Relaxed structures: P-6m2 MoC(11-20) on R-3c AlF3(10-11)

3 cells of MoC(11-20) on 2 of AlF3(10-11), with [1-100] along [01-1-1]; the film is strained by +1.7% and −3.0% in the plane and +0.4% along its normal. The learned potential PET-MAD placed the film on the substrate, for up to three pairs of terminations. DFT then relaxed up to 6 Å on each side of the interface, with the rest of the substrate held and the rest of the film rigid, and the same atoms of each slab alone.

The strained slab of P-6m2 MoC(11-20) alone (24 C and 24 Mo atoms), relaxed in r2SCAN+rVV10:
48
Lattice="-2.3976 4.3842 0 -7.1927 -4.3842 0 0 0 23.04" pbc="T T F"
Mo -9.087 0.225 6.513
Mo -6.69 1.686 6.513
Mo -4.292 3.148 6.513
C -7.144 -0.297 6.59
C -4.747 1.165 6.59
C -2.349 2.626 6.59
C -5.907 -2.623 7.89
Mo -7.892 -1.885 7.885
C -3.51 -1.161 7.89
Mo -5.494 -0.423 7.885
C -1.112 0.3 7.89
Mo -3.096 1.038 7.885
C -7.086 -0.433 9.344
Mo -9.096 0.3 9.345
C -4.688 1.028 9.344
Mo -6.698 1.762 9.345
C -2.291 2.49 9.344
Mo -4.301 3.223 9.345
C -5.89 -2.628 10.8
Mo -7.89 -1.896 10.794
C -3.492 -1.167 10.8
Mo -5.493 -0.434 10.794
C -1.095 0.294 10.8
Mo -3.095 1.027 10.794
C -7.09 -0.443 12.251
Mo -9.088 0.299 12.257
C -4.693 1.019 12.251
Mo -6.69 1.76 12.257
C -2.295 2.48 12.251
Mo -4.293 3.222 12.257
C -5.888 -2.633 13.7
Mo -7.896 -1.899 13.706
C -3.49 -1.171 13.7
Mo -5.499 -0.437 13.706
C -1.092 0.29 13.7
Mo -3.101 1.024 13.706
Mo -6.7 -4.067 15.172
Mo -4.302 -2.606 15.172
Mo -1.905 -1.145 15.172
C -7.118 -0.429 15.169
C -4.72 1.032 15.169
C -2.323 2.494 15.169
C -5.968 -2.489 16.42
C -3.571 -1.028 16.42
C -1.173 0.434 16.42
Mo -7.894 -1.971 16.53
Mo -5.497 -0.51 16.53
Mo -3.099 0.951 16.53
